Relaxed structures from a DFT study of Ti substituting for Al at the coincidence interface of NiAl(110) with O-terminated α-quartz SiO2(0001)

They can include metastable forms and reference structures, such as a clean host or a free molecule. Learned potentials proposed many of the starting structures, and made any amorphous part.

A periodic cell (Al91Ni92O96Si40Ti), relaxed in r2SCAN with the first 54 atoms held:
320
Lattice="8.5906 0 0 0 20.2483 0 -0.2055 -1.1179 22.9978" pbc="T T T"
Al 0.323 1.729 0.011
Al 5.979 9.548 0.025
Al 0.394 13.598 -0.001
Ni 4.376 11.595 0.145
Ni 4.623 15.631 0.084
Ni 7.573 15.771 0.084
Al 6.074 5.73 0.183
Ni 1.766 19.882 0.2
Ni 4.412 19.917 0.238
Ni 7.407 20.069 0.189
Ni 7.306 3.6 0.286
Ni 2.131 4.267 0.263
Ni 1.568 7.398 0.301
Ni 7.726 11.599 0.334
Ni 4.506 3.777 0.377
Ni 7.671 7.635 0.387
Ni 3.167 9.546 0.438
Ni 1.755 11.624 0.533
O 2.204 10.683 20.132
Si 1.721 12.199 20.113
Si 6.151 -0.818 20.418
Si 1.805 7.101 20.401
Si 5.924 9.851 20.381
Si 6.051 14.707 20.443
Si 1.688 17.089 20.406
Si 5.831 4.633 20.533
Si 1.35 2.234 20.606
O 5.475 0.411 21.19
O 1.165 8.38 21.202
O 6.087 8.532 21.294
O 2.344 15.921 21.348
O 1.01 3.581 21.419
O 5.422 11.062 21.354
O 6.557 13.489 21.383
O 5.229 15.69 21.448
O 6.41 18.176 21.432
O 2.326 6.003 21.451
Al 2.36 9.73 21.535
O 0.728 17.831 21.503
O 6.87 3.853 21.569
O 1.46 12.817 21.64
O 1.416 0.973 21.668
O 4.889 5.296 21.715
Al -0.101 4.444 22.546
Al 3.287 5 22.596
Al 5.874 12.322 22.563
Al 5.809 16.915 22.613
Al 5.644 0.659 22.918
Al 0.334 8.46 22.94
Al 3.006 16.685 22.894
Al 0.069 16.781 22.876
Al 2.833 0.674 22.972
Al 2.891 12.56 22.989
Ni 1.487 14.754 22.977
Ni 4.695 13.724 1.828
Ni 4.66 17.782 1.836
Ni 7.371 17.806 1.766
Ni 7.425 13.729 1.921
Al 3.173 15.737 1.942
Ni 1.734 17.761 1.903
Ni 7.421 1.643 2.008
Al 0.361 3.648 2.03
Al 0.325 15.727 1.969
Al 6.057 15.751 1.979
Al 0.265 19.812 2.047
Ni 1.718 1.548 2.064
Ni 4.565 1.601 2.074
Ni 7.555 5.647 2.063
Ni 4.491 5.668 2.062
Al 6.006 7.643 2.092
Al 3.195 7.73 2.064
Ni 7.476 9.656 2.065
Al 6.044 11.7 2.07
Ni 1.754 13.699 2.099
Al 3.123 19.803 2.124
Al 6.001 19.854 2.063
Al 3.112 3.583 2.246
Al 5.998 3.653 2.198
Ni 1.764 5.697 2.182
Ni 4.715 9.699 2.203
Al 0.369 7.692 2.275
Ni 1.691 9.711 2.321
Al 0.282 11.705 2.322
Al 3.265 11.677 2.254
Al 0.262 17.754 3.918
Al 3.185 17.756 3.941
Al 6.029 13.729 4.049
Ni 1.748 15.737 3.953
Ni 4.618 15.749 3.983
Ni 7.452 15.73 4.006
Al 6.035 17.772 3.963
Al 0.276 1.577 4.091
Al 3.135 1.563 4.134
Al 6.031 1.578 4.108
Ni 7.49 3.605 4.1
Al 0.313 5.632 4.139
Al 6.025 5.622 4.102
Ni 4.604 7.638 4.099
Ni 7.435 7.633 4.123
Al 0.295 13.732 4.114
Al 3.211 13.729 4.083
Ni 1.682 19.79 4.074
Ni 4.597 19.79 4.067
Ni 7.453 19.797 4.071
Ni 1.678 3.599 4.169
Ni 4.585 3.59 4.157
Al 3.162 5.631 4.164
Ni 1.795 7.669 4.19
Al 0.284 9.682 4.233
Al 3.209 9.678 4.216
Al 6.059 9.67 4.173
Ni 4.658 11.698 4.223
Ni 7.418 11.722 4.226
Ni 1.77 11.696 4.25
Ni 1.717 17.771 5.883
Al 0.352 15.724 6.045
Al 3.132 15.732 6.034
Ni 7.483 17.736 5.983
Ni 4.569 17.771 6.002
Ni 4.595 1.585 6.137
Ni 4.606 5.582 6.148
Ni 7.471 5.621 6.121
Al 6.03 15.734 6.051
Al 0.289 19.786 6.113
Al 3.131 19.801 6.08
Al 6.027 19.786 6.083
Ni 1.674 1.567 6.179
Ni 7.476 1.557 6.177
Al 0.293 3.604 6.196
Al 3.117 3.591 6.157
Al 6.059 3.574 6.163
Ni 1.713 5.656 6.168
Al 3.214 7.643 6.196
Al 6.02 7.628 6.164
Al 0.281 7.66 6.182
Ni 1.752 9.681 6.245
Ni 4.63 9.664 6.241
Ni 7.44 9.674 6.192
Al 3.2 11.687 6.233
Ni 1.76 13.685 6.158
Ni 4.605 13.722 6.154
Ni 7.465 13.725 6.173
Al 0.29 11.692 6.255
Al 6.045 11.718 6.255
Ni 7.586 15.735 8.03
Ni 4.482 15.766 8.03
Al 0.351 17.748 7.954
Al 6.028 17.735 7.969
Al 3.076 17.77 7.955
Al 6.027 1.499 8.149
Al 3.14 1.554 8.102
Ni 4.532 3.565 8.129
Al 3.152 5.614 8.14
Al 6.069 5.584 8.091
Ni 1.773 7.662 8.138
Ni 4.54 19.76 8.062
Ni 7.461 19.764 8.134
Al 0.279 1.547 8.231
Ni 7.531 3.561 8.239
Al 0.283 5.667 8.177
Ni 7.37 7.624 8.21
Al 3.205 9.638 8.245
Al 0.251 9.651 8.198
Al 6.058 9.662 8.199
Al 0.363 13.697 8.167
Al 3.21 13.695 8.2
Al 5.954 13.801 8.239
Ni 1.718 19.807 8.224
Ni 1.71 3.599 8.281
Ni 4.647 7.613 8.275
Ni 1.794 11.683 8.286
Ni 4.62 11.673 8.269
Ni 1.775 15.68 8.282
Ni 7.386 11.745 8.369
Ni 6.07 15.82 9.848
Ni 4.539 17.732 9.766
Ni 7.475 17.802 9.797
Ni 7.487 13.797 9.939
Ni 4.543 1.548 10
Ni 7.434 5.525 10.036
Ni 1.736 5.607 10.004
Ni 4.677 5.629 9.953
Ni 1.636 9.69 10.047
Ni 1.675 17.783 9.955
Ni 1.823 1.553 10.055
Ni 7.367 1.601 10.129
Al 5.956 3.556 10.076
Ni 0.286 7.588 10.08
Ni 4.75 9.548 10.09
Ni 7.407 9.499 10.118
Ni 1.802 13.619 10.115
Ni 5.917 19.699 10.175
Al 0.127 -0.415 10.335
Al 0.284 11.732 10.342
Al 0.242 15.832 10.319
Al 3.285 15.791 10.341
Al 3.088 7.647 10.354
Al 3.265 11.553 10.355
Al 3.292 19.719 10.446
Al 3.221 3.625 10.469
Al 0.367 3.534 10.577
Al 6.041 11.644 10.609
Ti 6.182 7.498 10.804
O 4.56 12.317 11.633
O 3.155 14.518 11.639
Al 5.997 17.49 11.66
O 7.623 11.445 11.759
O 0.201 15.325 12.031
Al 5.53 0.903 12.083
O 0.528 4.241 12.248
O 2.685 8.057 12.241
Al 0.865 8.169 12.171
Al 1.361 18.346 12.175
O 0.317 -0.443 12.312
O 3.549 4.15 12.273
Al 5.168 5.328 12.265
O 7.005 5.81 12.268
O 2.912 19.198 12.527
O 7.114 1.437 12.628
Si 3.942 13.496 12.642
O 4.617 17.166 12.712
O 5.002 7.057 12.752
O 7.234 17.368 12.886
Si 8.298 5.295 13.111
O 0.428 9.519 13.142
O 4.495 1.77 13.188
Si 8.114 10.825 13.219
Si 8.208 16.171 13.238
Si 8.279 0.647 13.369
Si 3.805 7.901 13.411
Si 4.024 18.435 13.437
Si 3.966 3.199 13.525
O 5.126 14.266 13.467
O 0.628 6.646 13.66
O 2.945 12.722 13.698
O 0.99 17.229 13.684
O 5.23 19.532 13.727
O 0.796 1.69 13.915
O 5.224 4.296 13.92
O 0.367 12.027 13.912
O 4.383 9.286 14.001
O 6.752 10.454 13.992
O 7.556 15.178 14.349
O 7.738 4.659 14.515
O 7.652 -0.161 14.648
O 3.083 7.047 14.592
O 2.907 3.098 14.726
Si 1.766 12.209 14.712
Si 6.076 14.592 14.757
O 3.287 17.956 14.805
Si 5.68 9.684 14.894
Si 6.157 -0.582 15.088
Si 1.545 6.908 15.077
Si 1.815 17.396 15.137
Si 1.707 2.096 15.178
Si 6.294 4.447 15.194
O 2.055 10.791 15.461
O 6.228 13.192 15.546
O 6.282 8.327 15.56
O 1.734 15.925 15.708
O 2.212 0.705 15.82
O 1.095 8.29 15.779
O 5.433 15.694 15.763
O 6.13 18.26 15.841
O 1.564 13.316 15.867
O 5.471 0.566 15.983
O 6.187 3.106 16.047
O 1.461 5.633 16.046
O 5.834 5.741 16.02
O 5.253 10.723 16.037
O 1.139 18.493 16.091
O 0.941 2.984 16.297
Si 1.574 9.672 16.538
Si 6.056 7.201 16.699
Si 5.717 12.138 16.661
Si 1.587 14.674 16.715
Si 5.749 16.961 16.728
Si 1.703 -0.428 16.856
Si 5.676 1.844 16.934
Si 1.244 4.378 17.061
O 0.346 10.219 17.448
O 4.39 12.666 17.398
O 2.839 9.302 17.459
O 0.204 14.788 17.543
O 4.262 2.225 17.617
O 7.383 7.103 17.624
O 4.751 7.524 17.577
O 4.403 17.225 17.593
O 0.459 0.139 17.688
O 6.933 11.923 17.681
O 2.884 14.769 17.666
O 7.048 16.725 17.665
O 2.978 -0.803 17.754
O -0.115 4.686 17.89
O 6.777 1.491 18.038
O 2.57 4.221 18.006
Si 3.86 8.559 18.451
Si 8.059 11.114 18.494
Si 3.841 13.744 18.456
Si 8.139 15.902 18.524
Si 3.87 18.393 18.593
Si 3.598 3.179 18.739
Si 7.95 6.008 18.673
Si 8.034 0.784 18.751
O 0.799 16.761 19.088
O 4.817 9.608 19.204
O 0.386 12.258 19.205
O 5.115 14.42 19.158
O 5.207 19.067 19.156
O 0.648 6.569 19.429
O 0.179 1.972 19.545
O 4.838 3.893 19.506
O 3.047 7.683 19.547
O 7.331 10.201 19.614
O 2.929 13.102 19.595
O 6.742 5.639 19.676
O 7.576 -0.38 19.762
O 2.762 2.322 19.819
O 7.417 15.319 19.833
O 2.962 17.904 19.828

A slab (Al91Ni92O96Si40Ti, net moment 1.6 μB), relaxed in r2SCAN with the first 54 atoms held:
320
Lattice="8.5906 0 0 0 20.2483 0 0 0 36.5" pbc="T T F"
Si 1.721 12.199 15.049
O 2.204 10.683 15.067
Si 1.805 7.101 15.336
Si 5.924 9.851 15.316
Si 1.688 17.089 15.341
Si 6.051 14.707 15.378
Si 6.151 19.43 15.353
Si 1.35 2.234 15.541
Si 5.831 4.633 15.468
O 5.475 0.411 16.125
O 1.165 8.38 16.137
O 6.087 8.532 16.229
O 5.422 11.062 16.289
O 6.557 13.489 16.318
O 2.344 15.921 16.283
O 1.01 3.581 16.354
O 2.326 6.003 16.386
O 5.229 15.69 16.383
O 0.728 17.831 16.438
O 6.41 18.176 16.367
O 6.87 3.853 16.504
Al 2.36 9.73 16.47
O 1.416 0.973 16.603
O 4.889 5.296 16.65
O 1.46 12.817 16.575
Al 8.49 4.444 17.481
Al 3.287 5 17.531
Al 5.874 12.322 17.498
Al 5.809 16.915 17.548
Al 3.006 16.685 17.829
Al 0.069 16.781 17.811
Al 0.117 0.612 17.944
Al 2.833 0.674 17.907
Al 5.644 0.659 17.853
Al 0.334 8.46 17.875
Al 0.188 12.48 17.932
Al 2.891 12.56 17.924
Ni 1.487 14.754 17.912
Al 5.774 8.43 17.958
Ni 4.417 14.513 18.017
Ni 7.367 14.653 18.017
Al 5.869 4.613 18.116
Ni 4.17 10.477 18.078
Ni 1.561 18.764 18.133
Ni 7.201 18.951 18.122
Ni 7.101 2.482 18.219
Ni 1.925 3.15 18.195
Ni 1.363 6.28 18.234
Ni 4.206 18.799 18.171
Ni 4.3 2.659 18.31
Ni 7.466 6.517 18.319
Ni 7.521 10.481 18.267
Ni 2.962 8.428 18.371
Ni 1.549 10.507 18.466
O 3.619 18.617 6.503
O 4.512 12.819 6.593
O 8.092 16.005 6.605
O 0.291 10.146 6.722
O 0.008 0.392 6.843
O 4.613 2.854 6.846
O 8.555 5.292 6.849
O 4.351 7.269 6.871
O 5.251 11.877 7.675
O 0.921 4.362 7.764
O 5.014 16.924 7.787
O 0.911 19.724 7.816
O 5.273 1.83 7.907
O 0.966 9.302 7.92
Si 7.527 16.323 8.05
Si 3.849 18.122 8.016
O 5.218 6.63 8.072
Si 4.05 12.869 8.143
Si 8.336 10.336 8.233
O 6.293 17.476 8.171
Si 8.287 0.368 8.429
Si 4.067 2.82 8.366
Si 8.296 5.2 8.44
Si 3.971 7.627 8.402
O 2.628 12.287 8.579
O 6.916 9.77 8.678
O 6.962 14.954 8.743
O 2.581 17.402 8.699
O 2.621 2.279 8.757
O 7.056 4.422 9.073
O 2.668 7.041 9.104
O 4.365 9.041 9.066
O 0.115 11.643 9.105
O 4.423 14.099 9.108
O 8.554 17.044 9.089
O 4.404 19.228 9.07
O 7.016 19.919 9.058
O 0.129 1.6 9.385
O 4.447 3.979 9.425
O 0.092 6.423 9.421
Si 5.734 9.573 9.749
Si 1.528 12.128 9.747
Si 5.808 14.618 9.796
Si 1.383 17.335 9.763
Si 5.695 19.638 9.929
Si 1.565 2.074 9.953
Si 5.845 4.386 10.131
Si 1.427 6.998 10.13
O 5.403 10.954 10.512
O 1.347 13.518 10.524
O 1.287 18.725 10.611
O 5.352 0.792 10.682
O 1.101 8.476 10.689
O 5.47 15.913 10.69
O 1.327 3.46 10.762
O 5.668 5.838 10.816
O 6.233 8.461 10.814
O 2.006 10.986 10.79
O 6.307 13.432 10.78
O 1.712 16.149 10.815
O 2.147 0.959 10.963
O 5.999 18.515 11.058
O 6.157 3.275 11.269
O 1.823 5.998 11.355
Si 1.655 9.666 11.636
Si 5.829 12.111 11.556
Si 1.588 14.736 11.551
Si 6.063 7.13 11.69
Si 5.788 17.074 11.747
Si 1.778 19.813 11.689
Si 5.725 1.824 11.849
Si 1.516 4.524 11.953
O 3.014 9.156 12.329
O 2.978 14.537 12.372
O 7.461 6.893 12.469
O 7.065 11.63 12.46
O 4.531 12.422 12.476
O 0.285 14.746 12.535
O 3.07 19.315 12.512
O 7.151 16.767 12.577
O 4.381 2.006 12.743
O 0.518 10.003 12.729
O 4.487 17.105 12.73
O 0.581 20.116 12.73
O 6.929 1.279 12.767
O 0.125 4.592 12.814
O 4.872 7.338 12.764
O 2.749 4.112 12.925
Si 3.886 13.626 13.338
Si 3.948 8.472 13.431
Si 8.174 15.881 13.443
Si 8.122 11.023 13.493
Si 3.876 18.368 13.533
Si 8.121 0.66 13.641
Si 8.047 5.869 13.561
Si 3.683 3.058 13.719
O 0.822 16.733 14.042
O 4.851 9.607 14.132
O 5.101 14.361 14.114
O 5.176 19.108 14.118
O 0.359 12.251 14.18
O 0.23 1.899 14.435
O 0.664 6.548 14.374
O 4.873 3.827 14.499
O 2.901 13.115 14.5
O 6.826 5.526 14.576
O 3.068 7.731 14.57
O 7.354 10.218 14.66
O 7.588 19.859 14.744
O 2.796 2.309 14.84
O 7.402 15.331 14.755
O 2.925 17.975 14.787
Ni 7.178 16.691 19.723
Ni 4.482 12.615 19.765
Ni 7.212 12.615 19.824
Ni 1.525 16.65 19.847
Ni 4.454 16.68 19.781
Ni 7.221 0.534 19.924
Al 0.12 14.62 19.903
Al 2.965 14.636 19.871
Al 5.851 14.645 19.9
Ni 1.517 0.437 19.988
Ni 4.359 0.493 19.991
Al 0.158 2.54 19.963
Ni 7.337 4.529 20.025
Ni 4.301 4.554 20.019
Al 5.812 6.529 20.039
Al 2.989 6.611 20.006
Ni 7.272 8.546 19.998
Al 5.836 10.587 19.98
Ni 1.553 12.591 20.018
Al 0.062 18.699 19.987
Al 5.801 18.743 19.991
Al 5.795 2.545 20.131
Ni 1.557 4.576 20.142
Ni 4.518 8.578 20.129
Al 2.92 18.689 20.058
Al 2.914 2.48 20.179
Al 0.157 6.569 20.218
Ni 1.478 8.593 20.245
Al 0.075 10.595 20.236
Al 3.062 10.557 20.167
Al 5.82 12.633 21.95
Ni 1.546 14.629 21.885
Ni 7.241 14.642 21.921
Ni 4.417 14.656 21.895
Al 0.068 16.652 21.899
Al 2.976 16.652 21.904
Al 5.835 16.671 21.915
Al 0.075 0.473 22
Al 2.949 0.459 22.047
Al 5.824 0.471 22.018
Ni 7.28 2.497 22.033
Al 0.078 12.637 22.01
Al 3.021 12.632 21.991
Ni 1.487 18.678 22.015
Ni 4.407 18.674 21.998
Ni 7.244 18.689 22.013
Ni 1.484 2.496 22.095
Ni 4.391 2.499 22.096
Al 0.103 4.526 22.116
Al 2.964 4.53 22.124
Al 5.828 4.522 22.071
Ni 4.407 6.54 22.052
Ni 7.231 6.525 22.095
Ni 1.588 6.558 22.137
Al 2.997 8.569 22.13
Al 5.865 8.56 22.105
Ni 1.572 10.612 22.13
Ni 4.456 10.592 22.11
Ni 7.202 10.618 22.109
Al 0.077 8.572 22.155
Al 0.105 14.639 23.947
Al 2.971 14.643 23.945
Ni 1.537 16.661 23.904
Ni 1.507 0.495 24.039
Ni 4.412 0.475 24.045
Ni 7.245 0.471 24.043
Ni 1.562 12.609 24.021
Ni 7.216 12.627 24.032
Al 5.819 14.657 23.958
Ni 4.402 16.684 23.98
Ni 7.238 16.668 24.003
Al 0.093 18.694 24.021
Al 2.95 18.698 24.005
Al 5.822 18.69 24.044
Al 0.078 2.514 24.108
Al 2.959 2.503 24.101
Al 5.839 2.491 24.108
Ni 4.418 4.506 24.128
Al 0.098 6.549 24.127
Al 2.998 6.544 24.143
Al 5.82 6.542 24.143
Ni 4.418 8.568 24.127
Al 0.096 10.602 24.094
Al 2.986 10.597 24.102
Al 5.838 10.603 24.124
Ni 4.423 12.618 24.082
Ni 1.529 4.541 24.152
Ni 7.247 4.533 24.152
Ni 1.536 8.574 24.159
Ni 7.265 8.572 24.151
Ni 7.279 14.669 25.944
Al 0.18 16.652 25.927
Al 0.105 0.486 26.039
Al 2.952 0.49 26.027
Al 0.091 12.627 25.986
Ni 1.545 14.614 25.971
Ni 4.361 14.681 25.951
Al 2.91 16.665 25.962
Ni 4.312 18.69 26.022
Ni 7.315 18.66 26.04
Al 5.83 0.397 26.108
Ni 1.529 2.507 26.109
Al 2.982 4.51 26.141
Ni 1.564 6.554 26.122
Ni 7.247 6.56 26.141
Al 2.987 8.59 26.132
Al 5.819 8.58 26.14
Ni 1.528 10.6 26.097
Ni 4.41 10.61 26.087
Ni 7.263 10.608 26.103
Al 2.999 12.619 26.101
Al 5.786 16.673 26.092
Ni 1.537 18.718 26.053
Ni 4.439 2.477 26.163
Ni 7.22 2.487 26.156
Al 0.094 4.542 26.174
Al 5.822 4.528 26.189
Ni 4.387 6.558 26.204
Al 0.108 8.553 26.186
Al 5.78 12.702 26.197
Ni 1.482 12.64 27.918
Ni 7.348 12.612 27.936
Ni 7.457 16.659 27.857
Ni 1.562 0.439 27.966
Ni 4.31 0.436 28.002
Ni 7.33 0.46 28.002
Ni 1.56 4.494 28.047
Ni 5.874 14.749 27.954
Ni 4.189 16.582 27.95
Ni 1.492 16.65 28.031
Ni 5.787 18.547 27.982
Ni 7.262 4.507 28.147
Ni 0.14 6.507 28.096
Ni 7.241 8.648 28.093
Ni 1.587 8.662 28.089
Ni 4.383 8.671 28.072
Al 0.068 14.588 28.056
Al 2.993 14.564 28.073
Al 0.094 18.732 28.104
Al 0.123 2.472 28.222
Al 2.954 2.49 28.226
Ni 4.363 4.576 28.154
Al 5.892 6.647 28.228
Al 0.114 10.659 28.214
Al 2.963 10.694 28.159
Al 5.847 10.652 28.151
Al 3.004 18.642 28.172
Ti 5.824 2.41 28.295
Al 2.865 6.602 28.266
Al 5.866 16.721 29.573
Al 5.841 20.044 29.697
Al 0.122 8.024 29.793
Al 5.83 4.518 30.009
Al 8.589 16.654 29.957

A slab (Al91Ni92O96Si40Ti, net moment 1.6 μB), relaxed in r2SCAN with the first 54 atoms held:
320
Lattice="8.5906 0 0 0 20.2483 0 0 0 36.5" pbc="T T F"
Si 1.721 12.199 15.049
O 2.204 10.683 15.067
Si 1.805 7.101 15.336
Si 5.924 9.851 15.316
Si 1.688 17.089 15.341
Si 6.051 14.707 15.378
Si 6.151 19.43 15.353
Si 1.35 2.234 15.541
Si 5.831 4.633 15.468
O 5.475 0.411 16.125
O 1.165 8.38 16.137
O 6.087 8.532 16.229
O 5.422 11.062 16.289
O 6.557 13.489 16.318
O 2.344 15.921 16.283
O 1.01 3.581 16.354
O 2.326 6.003 16.386
O 5.229 15.69 16.383
O 0.728 17.831 16.438
O 6.41 18.176 16.367
O 6.87 3.853 16.504
Al 2.36 9.73 16.47
O 1.416 0.973 16.603
O 4.889 5.296 16.65
O 1.46 12.817 16.575
Al 8.49 4.444 17.481
Al 3.287 5 17.531
Al 5.874 12.322 17.498
Al 5.809 16.915 17.548
Al 3.006 16.685 17.829
Al 0.069 16.781 17.811
Al 0.117 0.612 17.944
Al 2.833 0.674 17.907
Al 5.644 0.659 17.853
Al 0.334 8.46 17.875
Al 0.188 12.48 17.932
Al 2.891 12.56 17.924
Ni 1.487 14.754 17.912
Al 5.774 8.43 17.958
Ni 4.417 14.513 18.017
Ni 7.367 14.653 18.017
Al 5.869 4.613 18.116
Ni 4.17 10.477 18.078
Ni 1.561 18.764 18.133
Ni 7.201 18.951 18.122
Ni 7.101 2.482 18.219
Ni 1.925 3.15 18.195
Ni 1.363 6.28 18.234
Ni 4.206 18.799 18.171
Ni 4.3 2.659 18.31
Ni 7.466 6.517 18.319
Ni 7.521 10.481 18.267
Ni 2.962 8.428 18.371
Ni 1.549 10.507 18.466
O 3.619 18.619 6.503
O 4.515 12.816 6.595
O 8.092 16.008 6.604
O 0.289 10.15 6.72
O 0.007 0.397 6.841
O 4.614 2.852 6.847
O 8.556 5.293 6.849
O 4.349 7.268 6.87
O 5.252 11.875 7.679
O 0.922 4.363 7.765
O 5.013 16.924 7.787
O 0.909 19.726 7.813
O 5.273 1.828 7.91
O 0.965 9.304 7.917
Si 7.526 16.324 8.049
Si 3.848 18.122 8.016
O 5.218 6.63 8.07
Si 4.05 12.869 8.143
Si 8.335 10.337 8.232
O 6.291 17.476 8.171
Si 8.286 0.37 8.428
Si 4.067 2.819 8.367
Si 8.296 5.201 8.44
Si 3.971 7.626 8.402
O 2.629 12.287 8.579
O 6.916 9.771 8.678
O 6.962 14.955 8.741
O 2.579 17.402 8.698
O 2.62 2.279 8.757
O 7.056 4.423 9.072
O 2.669 7.04 9.105
O 4.365 9.041 9.066
O 0.115 11.643 9.106
O 4.423 14.099 9.107
O 8.552 17.045 9.089
O 4.402 19.227 9.072
O 7.014 19.921 9.056
O 0.128 1.6 9.385
O 4.447 3.979 9.425
O 0.092 6.423 9.421
Si 5.734 9.573 9.749
Si 1.529 12.128 9.747
Si 5.808 14.618 9.795
Si 1.382 17.335 9.763
Si 5.694 19.638 9.929
Si 1.564 2.074 9.953
Si 5.845 4.386 10.13
Si 1.427 6.998 10.13
O 5.404 10.953 10.513
O 1.347 13.518 10.525
O 1.287 18.725 10.611
O 5.352 0.791 10.683
O 1.101 8.477 10.688
O 5.471 15.913 10.691
O 1.327 3.461 10.762
O 5.668 5.838 10.816
O 6.234 8.46 10.813
O 2.007 10.986 10.79
O 6.308 13.432 10.779
O 1.711 16.149 10.815
O 2.146 0.959 10.963
O 6.001 18.515 11.057
O 6.157 3.274 11.268
O 1.823 5.999 11.356
Si 1.654 9.666 11.636
Si 5.829 12.111 11.555
Si 1.588 14.736 11.551
Si 6.063 7.129 11.69
Si 5.788 17.074 11.746
Si 1.777 19.813 11.689
Si 5.725 1.824 11.849
Si 1.515 4.524 11.953
O 3.014 9.156 12.33
O 2.977 14.538 12.372
O 7.461 6.893 12.469
O 7.064 11.632 12.461
O 4.531 12.423 12.475
O 0.284 14.746 12.534
O 3.07 19.316 12.512
O 7.151 16.768 12.577
O 4.381 2.006 12.743
O 0.517 10.004 12.728
O 4.487 17.106 12.729
O 0.581 20.116 12.73
O 6.929 1.28 12.767
O 0.125 4.592 12.815
O 4.872 7.339 12.763
O 2.749 4.112 12.925
Si 3.886 13.626 13.338
Si 3.948 8.472 13.431
Si 8.174 15.881 13.444
Si 8.121 11.024 13.493
Si 3.876 18.369 13.533
Si 8.121 0.66 13.641
Si 8.047 5.869 13.561
Si 3.683 3.058 13.72
O 0.822 16.733 14.042
O 4.851 9.607 14.132
O 5.101 14.361 14.114
O 5.176 19.108 14.118
O 0.358 12.251 14.18
O 0.23 1.9 14.435
O 0.664 6.548 14.374
O 4.873 3.827 14.5
O 2.901 13.115 14.499
O 6.825 5.526 14.576
O 3.068 7.731 14.57
O 7.354 10.218 14.66
O 7.587 19.859 14.744
O 2.796 2.309 14.84
O 7.402 15.331 14.755
O 2.925 17.975 14.787
Ni 7.175 16.689 19.715
Ni 4.48 12.613 19.768
Ni 7.213 12.613 19.827
Ni 1.524 16.65 19.849
Ni 4.454 16.678 19.776
Ni 7.222 0.535 19.929
Al 0.119 14.62 19.902
Al 2.965 14.636 19.871
Al 5.851 14.644 19.9
Ni 1.516 0.435 19.987
Ni 4.361 0.493 19.995
Al 0.158 2.541 19.962
Ni 7.338 4.53 20.027
Ni 4.3 4.556 20.018
Al 5.812 6.528 20.042
Al 2.988 6.611 20.009
Ni 7.272 8.546 19.998
Al 5.836 10.586 19.979
Ni 1.553 12.592 20.018
Al 0.061 18.697 19.986
Al 5.802 18.742 19.992
Al 5.795 2.545 20.13
Ni 1.557 4.576 20.141
Ni 4.518 8.578 20.127
Al 2.92 18.689 20.057
Al 2.913 2.479 20.177
Al 0.157 6.569 20.22
Ni 1.479 8.592 20.247
Al 0.077 10.593 20.236
Al 3.06 10.555 20.167
Ni 1.545 14.637 21.884
Ni 7.24 14.64 21.923
Ni 4.419 14.654 21.895
Al 0.064 16.653 21.897
Al 2.98 16.653 21.902
Al 5.835 16.672 21.907
Al 0.078 0.472 22.002
Al 2.944 0.457 22.047
Al 5.824 0.475 22.023
Ni 7.283 2.498 22.03
Al 0.079 12.638 22.01
Al 3.019 12.633 21.989
Al 5.821 12.633 21.954
Ni 1.486 18.672 22.01
Ni 4.406 18.682 21.999
Ni 7.244 18.697 22.014
Ni 1.485 2.494 22.088
Ni 4.387 2.495 22.093
Al 0.107 4.527 22.117
Al 2.963 4.529 22.126
Al 5.826 4.518 22.071
Ni 4.406 6.537 22.057
Ni 7.231 6.522 22.101
Ni 1.589 6.557 22.145
Al 2.998 8.568 22.133
Al 5.863 8.56 22.105
Ni 1.57 10.608 22.132
Ni 4.457 10.596 22.105
Ni 7.202 10.62 22.105
Al 0.078 8.569 22.158
Al 0.105 14.64 23.945
Al 2.97 14.646 23.94
Ni 1.536 16.661 23.904
Ni 1.507 0.491 24.042
Ni 1.563 12.609 24.013
Ni 7.222 12.626 24.041
Al 5.82 14.654 23.958
Ni 4.407 16.684 23.97
Ni 7.232 16.666 23.995
Al 0.094 18.693 24.02
Al 2.947 18.697 24.003
Al 5.822 18.692 24.03
Ni 4.403 0.472 24.051
Ni 7.252 0.474 24.054
Al 0.086 2.513 24.101
Al 2.952 2.501 24.096
Al 5.838 2.487 24.103
Ni 4.414 4.498 24.131
Ni 7.249 4.525 24.145
Al 0.099 6.548 24.137
Al 5.817 6.536 24.142
Ni 4.418 8.564 24.13
Ni 7.259 8.568 24.148
Al 0.095 10.6 24.094
Al 2.986 10.595 24.099
Al 5.836 10.606 24.124
Ni 4.416 12.62 24.087
Ni 1.531 4.544 24.16
Al 3.001 6.543 24.161
Ni 1.539 8.572 24.169
Ni 4.354 14.685 25.947
Ni 7.285 14.671 25.947
Al 0.176 16.657 25.923
Al 2.947 0.475 26.043
Al 0.101 12.632 25.986
Ni 1.548 14.623 25.966
Al 2.914 16.672 25.957
Ni 4.333 18.688 26.004
Ni 7.294 18.654 26.023
Al 5.828 0.407 26.1
Al 0.108 0.47 26.054
Ni 1.53 2.508 26.105
Ni 4.39 2.473 26.117
Ni 7.265 2.478 26.116
Ni 1.567 6.559 26.142
Al 2.993 8.577 26.147
Al 5.815 8.604 26.137
Ni 1.533 10.589 26.103
Ni 4.391 10.622 26.08
Ni 7.275 10.623 26.099
Al 2.993 12.625 26.1
Al 5.786 16.662 26.087
Ni 1.534 18.708 26.051
Al 2.982 4.526 26.159
Al 5.823 4.51 26.184
Al 0.091 4.551 26.177
Ni 4.448 6.562 26.248
Ni 7.201 6.562 26.167
Al 0.102 8.546 26.187
Al 5.78 12.709 26.194
Ni 7.35 12.624 27.934
Ni 1.488 12.652 27.916
Ni 4.186 16.589 27.942
Ni 7.458 16.657 27.852
Ni 1.563 0.445 27.978
Ni 4.342 0.459 28.018
Ni 7.292 0.479 28.017
Ni 5.867 14.756 27.951
Ni 1.492 16.678 28.03
Ni 5.788 18.532 27.96
Ni 7.255 4.441 28.148
Ni 1.542 4.479 28.063
Ni 0.091 6.466 28.095
Ni 1.562 8.623 28.109
Ni 4.404 8.681 28.077
Ni 7.226 8.723 28.075
Al 5.826 10.69 28.148
Al 0.078 14.596 28.055
Al 2.993 14.573 28.074
Al 0.07 18.76 28.097
Al 0.133 2.44 28.221
Al 5.813 2.434 28.161
Al 2.957 2.474 28.229
Ni 4.388 4.545 28.162
Al 0.134 10.681 28.224
Al 2.949 10.686 28.166
Al 3.022 18.674 28.162
Al 2.918 6.58 28.277
Ti 5.967 6.652 28.342
Al 5.864 16.725 29.57
Al 5.838 19.98 29.7
Al 0.016 7.987 29.772
Al 5.833 4.504 30.025
Al 8.587 16.676 29.951
